Relaxed structures: amorphous In53Ga20Zn18Sn9 oxide

A learned potential made each cell by melting and quenching, and DFT then relaxed it at 0 K.

A cell of the glass, with its volume free (Ga8In22O60Sn4Zn7), relaxed in r2SCAN+rVV10:
101
Lattice="10.8913 0 0 0 10.8913 0 0 0 10.8913" pbc="T T T"
O 0.518 10.095 0.079
O 8.754 8.986 0.342
In 2.16 0.714 0.365
O 10.884 6.868 0.485
Ga 4.136 3.324 0.576
O 6.587 0.208 0.678
In 5.329 6.569 0.752
Sn 10.099 2.766 1.037
O 8.079 3.204 1.084
In 4.499 9.626 1.118
Sn 8.959 7.184 1.213
In 1.44 8.347 1.163
O 3.784 1.738 1.448
O 1.136 2.218 1.421
Sn 9.753 10.507 1.392
In 1.532 5.176 1.54
O 5.145 4.475 1.726
O 2.551 10.05 1.872
O 10.48 4.526 2.017
O 7.117 6.574 2.015
O 4.235 7.628 2.084
In 7.128 4.354 2.447
Ga 6.717 0.076 2.545
O 9.825 1.411 2.559
O 10.868 9.404 2.643
O 1.618 6.883 2.68
O 8.295 10.067 2.832
O 2.752 4.149 2.859
O 5.268 10.006 2.966
In 2.54 2.117 3.075
O 9.381 6.92 3.134
O 6.825 1.756 3.399
Ga 4.406 4.58 3.646
Ga 9.94 5.182 3.705
Zn 1.573 9.906 3.732
Zn 4.402 8.439 3.831
Ga 8.644 1.937 3.864
O 8.606 3.794 3.944
O 6.179 5.104 4.222
In 7.472 7.108 4.259
Zn 9.451 9.833 4.424
O 4.343 2.808 4.5
Zn 1.844 6.436 4.513
O 2.032 0.873 4.609
O 0.5 4.876 4.777
O 2.889 8.996 4.917
Ga 5.838 1.808 5.069
O 3.46 5.386 5.104
O 9.154 0.902 5.24
O 5.693 7.784 5.248
O 8.84 5.877 5.348
O 5.609 0.036 5.387
O 0.256 9.939 5.42
O 8.256 8.728 5.555
In 0.219 1.145 5.866
Ga 7.831 4.365 5.932
O 0.835 7.08 6.087
In 3.521 10.648 6.072
O 7.005 2.699 6.152
In 3.168 3.334 6.256
In 4.821 6.212 6.432
In 6.476 9.407 6.505
O 1.235 2.817 6.581
Sn 10.623 5.425 6.576
Ga 1.001 8.78 6.681
O 9.467 3.777 6.846
O 4.03 1.584 7.021
O 6.65 5.414 7.06
Zn 9.085 8.195 7.251
Zn 8.347 2.085 7.575
O 4.074 4.442 7.732
O 3.562 7.169 7.734
O 2.113 9.918 7.651
O 4.833 9.853 7.708
O 10.14 1.228 7.842
O 9.388 6.362 7.961
O 10.605 8.899 8.085
O 0.99 5.095 8.286
O 7.355 8.376 8.255
In 0.481 2.908 8.542
Zn 5.738 3.915 8.623
O 6.958 0.495 8.817
In 4.808 0.875 8.797
In 7.292 6.296 8.828
O 7.542 3.303 8.914
In 3.551 8.806 8.997
In 0.278 10.66 8.967
In 3.038 5.714 9.139
O 1.615 1.388 9.364
In 10.368 5.763 9.704
O 5.446 5.679 9.77
In 7.145 9.636 9.989
O 5.124 2.586 10.058
O 10.518 3.748 10.226
O 3.747 10.575 10.211
O 2.615 7.518 10.385
In 7.315 1.941 10.474
O 8.415 6.075 10.542
O 5.521 8.453 10.541
O 9.39 1.055 10.848
O 2.801 4.518 10.858

A cell of the glass, with its volume free (Ga8In22O59Sn3Zn8), relaxed in r2SCAN+rVV10:
100
Lattice="10.8456 0 0 0 10.8456 0 0 0 10.8456" pbc="T T T"
Ga 5.54 3.097 0.042
In 8.627 6.861 0.035
O 3.462 7.422 0.147
O 3.796 10.223 0.124
O 9.099 0.105 0.529
O 0.904 9.026 0.529
O 6.768 1.739 0.852
Ga 2.703 8.952 0.874
Zn 10.575 1.326 1.031
O 1.695 1.134 1.102
In 3.664 5.468 1.076
O 4.33 3.355 1.447
O 1.686 4.899 1.416
Sn 8.316 3.563 1.492
O 8.983 5.458 1.548
O 6.175 9.504 1.626
O 9.269 8.172 1.715
Zn 8.14 9.674 1.673
Ga 0.032 8.992 2.143
Zn 6.4 0.561 2.382
O 9.56 2.326 2.447
O 4.956 6.267 2.428
O 6.83 3.771 2.823
O 3.131 8.987 2.773
In 2.261 0.449 2.969
O 0.21 10.626 2.983
In 5.333 8.236 3.06
Ga 4.469 2.9 3.2
O 0.527 7.553 3.159
In 1.194 4.226 3.334
In 9.397 6.677 3.296
O 5.006 1.16 3.492
O 7.281 7.204 3.483
O 7.952 10.641 3.461
O 2.618 2.683 3.58
Sn 6.312 5.471 3.78
O 10.202 4.857 3.871
In 9.624 1.004 4.064
O 2.501 5.655 4.243
In 2.166 7.706 4.378
O 4.949 4.057 4.6
O 0.268 2.391 4.824
O 5.576 9.489 4.769
O 2.906 0.327 4.92
O 5.107 6.712 5.04
O 9.239 7.913 5.109
Ga 4.75 0.315 5.241
In 7.714 9.46 5.228
O 7.557 4.868 5.322
O 8.352 2.18 5.529
Zn 6.583 3.094 5.605
In 9.724 3.795 5.609
O 1.427 9.142 5.629
In 2.139 2.132 5.668
Sn 3.748 5.331 5.821
O 9.69 10.508 5.806
Ga 10.553 8.851 6.069
O 5.319 1.793 6.286
O 2.493 3.921 6.607
O 10.171 5.511 6.594
In 8.338 6.432 6.55
O 3.064 7.154 6.598
In 5.003 8.235 6.575
O 7.091 8.027 6.885
O 4.363 10.223 7.027
Zn 2.358 10.118 7.092
O 7.293 10.582 7.058
In 8.909 1.043 7.274
O 1.956 1.157 7.482
O 4.793 4.909 7.503
O 10.09 2.871 7.726
O 10.375 8.053 7.712
In 5.637 0.789 8.113
Zn 0.161 6.204 8.114
O 7.645 5.339 8.192
Zn 7.686 9.122 8.412
Ga 0.614 1.831 8.526
In 3.284 3.814 8.592
O 4.896 7.78 8.666
O 10.316 0.404 8.811
In 2.838 7.376 8.816
O 1.923 9.198 8.777
O 7.613 1.883 8.852
O 1.822 5.573 9.047
In 8.672 3.817 9.115
In 5.894 5.879 9.089
In 10.782 9.315 9.447
O 4.538 2.067 9.543
O 6.526 10.364 9.627
O 1.694 2.827 9.673
O 9.954 5.611 9.717
O 8.852 8.641 9.819
O 4.489 4.706 10.147
Ga 7.734 0.783 10.381
Zn 3.082 1.197 10.627
In 0.601 4.453 10.604
In 5.396 8.835 10.562
O 7.14 4.093 10.68
O 6.583 7.096 10.657
O 9.806 3.032 10.806

A cell of the glass, with its volume free (Ga9In21O60Sn4Zn7), relaxed in r2SCAN+rVV10:
101
Lattice="10.9005 0 0 0 10.9005 0 0 0 10.9005" pbc="T T T"
Ga 10.883 6.717 0.116
Zn 5.771 4.654 0.223
O 3.914 4.286 0.403
O 1.567 2.706 0.475
Zn 8.132 6.184 0.547
O 7.685 8.121 0.623
O 0.032 8.511 0.586
O 0.923 0.095 0.725
O 3.294 8.451 0.661
O 9.593 2.187 0.829
In 3.269 6.297 0.829
In 5.606 8.392 0.947
Zn 1.74 9.36 1.408
In 3.502 2.549 1.496
O 10.042 5.874 1.542
Ga 0.328 1.752 1.641
O 6.981 5.105 1.719
In 9.121 9.328 1.713
In 7.627 1.925 1.861
O 5.48 2.115 2.369
O 2.014 5.941 2.583
O 7.983 10.88 2.587
O 5.375 9.558 2.658
Ga 0.292 5.181 2.788
O 4.735 6.736 2.798
Zn 4.633 0.42 2.912
O 2.757 0.921 2.999
O 0.305 3.342 3.074
O 10.838 0.727 3.257
O 3.19 3.578 3.275
Ga 6.386 5.759 3.273
O 1.904 8.895 3.302
O 8.52 8.403 3.455
O 8 2.791 3.642
Sn 3.458 5.417 3.963
In 4.053 8.593 3.97
In 7.08 9.882 4.176
Sn 1.52 10.718 4.263
In 9.788 2.201 4.433
In 5.893 2.7 4.389
O 5.343 4.75 4.428
O 10.787 6.324 4.393
O 7.686 5.877 4.607
Ga 9.042 7.12 4.611
O 5.697 0.573 4.725
In 2.063 2.853 4.832
O 3 7.154 5.03
Ga 1.13 7.741 5.027
O 5.811 8.383 5.19
O 3.275 10.128 5.216
O 0.361 9.406 5.319
O 2.643 4.712 5.73
O 1.393 1.169 5.775
O 4.056 2.316 5.794
O 0.033 3.425 5.765
O 7.101 3.161 6.045
Ga 4.309 0.492 6.056
Ga 7.175 4.995 6.223
O 9.171 7.874 6.233
O 9.526 1.052 6.267
O 7.512 10.205 6.294
In 10.883 5.287 6.595
In 9.681 9.862 6.649
O 1.097 6.991 6.83
In 7.509 1.451 7.15
In 3.121 6.405 7.077
Sn 6.012 8.954 7.083
O 5.637 5.365 7.177
O 8.786 5.382 7.153
In 0.225 2.109 7.485
In 4.37 3.523 7.501
O 4.849 10.522 7.61
O 4.388 7.832 7.924
Zn 9.051 7.324 8.093
O 5.715 2.163 8.184
O 2.273 2.39 8.429
O 7.119 7.914 8.378
O 8.893 2.55 8.467
O 0.154 4.206 8.474
O 3.392 5.006 8.558
O 9.888 9.079 8.577
O 7.616 0.158 8.844
Zn 5.885 6.342 8.888
In 8.965 4.489 9.071
O 10.803 0.825 9.173
O 1.848 9.861 9.287
In 3.67 8.991 9.504
In 5.642 0.834 9.742
In 1.901 4.115 9.719
Zn 7.781 9.246 9.746
O 9.526 6.41 9.805
O 7.174 5.09 9.892
In 2.035 0.983 9.988
Sn 8.925 1.277 10.029
Ga 0.012 9.843 9.96
O 5.573 9.655 10.161
O 1.588 6.044 10.516
O 5.097 6.71 10.681
O 7.109 1.924 10.802
O 9.179 10.334 10.819
O 3.919 1.067 10.896

A cell of the glass, with its volume free (Ga8In22O60Sn4Zn7), relaxed in r2SCAN+rVV10:
101
Lattice="10.8608 0 0 0 10.8608 0 0 0 10.8608" pbc="T T T"
O 2.184 5.208 0.074
In 0.725 6.893 0.13
O 7.3 9.429 0.096
O 3.636 0.184 0.179
Sn 4.131 4.553 0.173
Ga 10.173 9.907 0.21
O 4.542 8.339 0.537
O 3.45 2.688 0.712
In 2.706 9.283 0.83
In 8.279 7.8 0.911
Zn 7.397 0.4 0.95
O 0.859 10.018 1.199
O 10.23 3.97 1.299
In 1.45 3.545 1.398
Zn 6.914 4.759 1.412
O 5.152 5.623 1.512
Ga 4.186 1.25 1.698
O 10.007 6.824 1.835
O 1.884 7.532 1.791
O 9.293 9.431 1.885
Ga 5.227 7.444 2.012
O 5.711 0.169 2.094
O 8.629 1.197 2.13
O 0.671 1.905 2.373
O 6.951 7.61 2.59
O 2.643 4.713 2.72
In 0.229 8.596 2.72
Sn 9.677 2.709 2.838
O 7.805 3.789 2.768
O 3.245 0.135 3.002
O 4.712 2.434 3.191
Ga 2.454 6.474 3.294
O 4.004 7.667 3.379
Zn 9.036 10.723 3.447
In 9.734 6.03 3.749
Ga 6.428 3.027 3.774
O 10.578 4.226 3.877
Sn 5.119 0.206 4.037
In 1.477 0.833 3.974
O 0.185 10.095 4.092
O 0.768 7.058 4.165
In 3.614 3.907 4.443
Zn 7.383 8.37 4.446
O 6.787 1.357 4.508
O 9.845 1.674 4.683
O 5.808 4.452 4.722
O 1.844 2.64 4.942
O 8.324 6.74 5.026
O 5.611 9.292 5.031
O 3.139 5.977 5.092
O 8.479 9.862 5.089
Ga 4.329 7.75 5.241
O 4.161 0.629 5.726
In 10.738 3.556 5.841
O 8.604 3.662 5.999
In 8.152 1.634 6.09
In 7.268 5.232 6.074
In 10.346 10.084 6.08
In 1.519 6.872 6.202
O 2.914 8.466 6.212
O 1.417 0.116 6.419
O 5.558 6.809 6.355
O 3.815 3.529 6.478
In 2.671 1.82 6.749
O 0.013 5.544 6.749
In 5.301 10.464 7.086
O 0.198 8.427 7.236
In 4.383 5.258 7.363
O 9.479 0.596 7.454
O 6.649 1.237 7.481
O 0.858 2.837 7.6
O 6.309 4.303 7.853
Zn 6.449 7.725 7.858
In 2.045 9.546 7.931
O 2.578 6.175 8.004
O 7.923 6.388 8.052
In 9.902 6.946 8.167
O 6.788 9.51 8.213
O 3.806 1.361 8.508
O 4.125 9.368 8.543
In 5.616 2.501 8.845
In 1.635 4.451 8.844
Zn 7.883 0.18 8.886
Sn 10.617 1.566 8.916
O 9.113 2.905 8.992
O 3.786 3.996 9.14
O 1.29 0.226 9.219
O 5.308 6.555 9.164
Ga 6.762 5.391 9.34
Zn 3.627 7.462 9.293
O 10.769 5.576 9.548
O 1.991 8.267 9.878
Ga 2.635 1.382 9.97
O 9.437 0.409 10.144
O 6.371 0.962 10.162
O 1.176 2.647 10.174
O 9.952 8.172 10.232
In 5.446 9.883 10.182
In 9.358 4.275 10.4
O 6.077 3.929 10.543
O 7.905 5.783 10.84

A cell of the glass, with its volume free (Ga8In22O59Sn3Zn8), relaxed in r2SCAN+rVV10:
100
Lattice="10.9047 0 0 0 10.9047 0 0 0 10.9047" pbc="T T T"
Sn 2.631 4.379 0.184
O 6.282 7.466 0.278
In 2.012 7.859 0.422
O 5.41 10.331 0.429
Zn 7.938 4.209 0.518
Zn 3.452 10.521 0.486
O 1.958 2.491 0.819
In 10.735 2.891 0.801
O 0.851 4.95 0.891
O 1.671 9.882 0.946
O 5.748 2.824 1.017
O 8.207 9.524 0.968
O 10.641 0.76 1.274
O 8.59 2.423 1.3
Zn 5.613 1.02 1.525
O 9.816 6.777 1.558
In 6.334 8.809 1.884
In 8.563 0.41 1.959
O 3.504 4.232 2.146
O 3.678 0.779 2.269
Ga 2.87 2.453 2.428
O 1.801 7.184 2.359
O 7.622 4.608 2.494
O 4.353 8.416 2.493
In 5.614 4.05 2.691
In 0.805 10.635 2.733
In 0.279 5.793 2.792
Zn 9.218 8.066 2.843
O 10.592 3.38 2.866
O 6.38 10.817 2.957
Ga 8.699 3.224 3.154
In 3.524 6.592 3.229
O 9.755 9.989 3.312
O 7.401 7.857 3.414
In 4.076 10.032 3.66
O 8.223 1.521 3.862
O 5.152 5.622 3.939
O 2.104 2.278 4.096
O 2.032 10.066 4.249
O 5.391 2.679 4.274
O 10.494 7.39 4.297
Ga 6.538 0.96 4.655
O 0.847 5.044 4.712
Sn 0.348 3.105 4.838
In 6.761 6.54 4.841
O 9.232 3.996 4.897
Ga 9.438 10.657 5.023
O 10.694 1.139 5.083
O 2.881 7.239 5.077
O 4.855 0.161 5.225
In 1.159 8.444 5.397
In 3.288 1.431 5.586
O 7.727 10.473 5.745
In 10.021 5.953 5.77
O 5.579 8.108 5.777
Ga 5.513 3.46 6.029
O 6.812 2.085 6.331
O 10.513 9.712 6.332
Zn 8.38 3.239 6.417
O 6.598 4.918 6.368
O 8.205 7.213 6.359
Ga 3.948 7.676 6.506
O 0.803 2.958 6.825
O 3.946 2.969 6.837
O 0.453 7.036 7.026
Sn 7.053 8.874 6.957
O 2.654 8.88 7.063
O 2.297 0.672 7.224
In 0.191 0.755 7.277
O 9.286 4.768 7.436
O 9.28 1.836 7.672
In 7.521 0.785 7.888
O 3.899 6.459 7.917
O 5.923 10.285 7.85
In 7.609 5.78 8.199
In 1.901 6.263 8.33
In 10.352 8.447 8.279
O 8.478 9.61 8.423
In 2.64 2.426 8.535
O 6.476 7.57 8.477
Ga 2.595 10.019 8.506
In 10.52 3.519 8.575
O 0.679 10.069 8.879
O 1.599 4.379 9.133
O 9.065 7.014 9.335
O 6.417 1.642 9.416
O 0.634 1.841 9.403
Zn 5.253 0.048 9.505
O 3.319 0.541 9.579
In 4.803 7.224 9.746
O 3.95 3.492 9.821
O 6.786 4.685 9.848
O 0.758 7.285 9.773
O 3.358 8.801 9.865
Ga 5.733 3.182 10.076
In 7.793 8.449 10.146
O 9.643 4.185 10.376
Zn 0.669 0.211 10.534
Zn 10.274 6.094 10.708
O 3.375 6.223 10.899

A cell of the glass, with its volume free (Ga8In22O60Sn4Zn7), relaxed in r2SCAN+rVV10:
101
Lattice="10.7872 0 0 0 10.7872 0 0 0 10.7872" pbc="T T T"
O 0.517 9.693 0.069
O 7.302 1.292 0.188
O 3.615 5.454 0.415
In 7.498 7.217 0.439
O 4.909 2.463 0.52
In 10.276 5.302 0.563
O 6.318 5.367 0.564
O 8.683 3.803 0.945
O 0.921 6.946 0.91
Zn 9.112 1.938 0.984
Zn 4.897 8.974 1.047
In 3.01 3.425 1.098
Ga 5.782 1.059 1.376
Ga 0.914 8.67 1.541
Zn 8.873 10.04 1.528
O 0.975 4.253 1.781
O 2.016 1.596 1.855
O 8.843 6.407 1.893
O 5.93 7.793 2.219
O 4.76 10.564 2.239
In 4.926 5.82 2.269
O 9.551 0.835 2.541
O 10.125 8.91 2.474
Zn 8.238 4.615 2.719
O 7.4 9.964 2.824
O 6.606 1.898 2.924
O 3.787 4.054 2.899
O 1.833 9.495 2.92
O 3.22 6.802 2.954
In 0.42 2.637 3.074
Zn 1.934 5.339 3.265
In 3.081 0.4 3.357
O 6.472 4.923 3.405
O 9.359 3.328 3.68
In 9.443 7.39 3.726
Ga 7.808 0.741 3.778
Sn 5.974 9.065 3.936
In 5.343 3.184 4.128
O 0.577 6.621 4.134
In 10.754 10.271 4.129
O 1.239 1.158 4.395
In 2.501 8.04 4.438
O 4.108 9.53 4.64
O 1.179 4.009 4.725
O 4.007 1.699 4.808
O 8.86 5.698 4.767
O 9.24 9.08 4.965
O 9.06 1.022 5.182
O 6.632 10.6 5.246
Ga 8.87 2.887 5.394
Ga 10.661 5.279 5.423
In 6.854 5.569 5.43
O 6.267 7.687 5.414
O 4.93 4.693 5.555
O 7.072 3.203 5.712
O 1.331 9.393 5.685
In 2.071 2.47 5.938
O 2.553 6.611 5.954
In 4.816 0.164 6.292
Ga 3.672 5.337 6.642
In 8.595 10.211 6.57
O 9.817 3.815 6.662
O 10.529 6.351 6.967
O 3.03 0.901 7.114
O 0.527 1.555 7.316
O 2.77 3.863 7.359
O 7.303 6.132 7.412
In 1.384 7.43 7.428
Sn 1.353 10.529 7.364
Zn 6.628 2.945 7.583
Sn 6.112 7.782 7.61
O 4.784 9.319 7.702
O 4.539 6.481 7.804
O 10.366 9.541 7.762
O 7.525 9.171 8.025
O 8.392 0.872 8.143
O 5.711 1.191 8.065
In 9.103 5.43 8.208
O 2.14 9.044 8.42
In 9.811 2.43 8.548
O 8.014 3.611 8.829
O 5.329 3.738 8.938
Zn 1.598 4.333 8.866
In 3.964 2.09 9
O 1.98 6.227 9.048
Ga 3.802 9.517 9.313
Sn 7.026 10.744 9.331
O 10.548 4.351 9.421
In 5.018 5.681 9.641
In 9.877 8.807 9.585
O 3.008 0.357 9.715
O 6.08 7.503 9.702
O 9.249 6.811 9.911
O 2.276 2.891 10.011
O 10.261 1.47 10.332
O 5.412 10.219 10.369
In 6.841 3.447 10.613
Ga 2.451 6.816 10.705
O 8.185 9.39 10.67
In 1.357 0.894 10.761
O 3.41 8.378 10.784
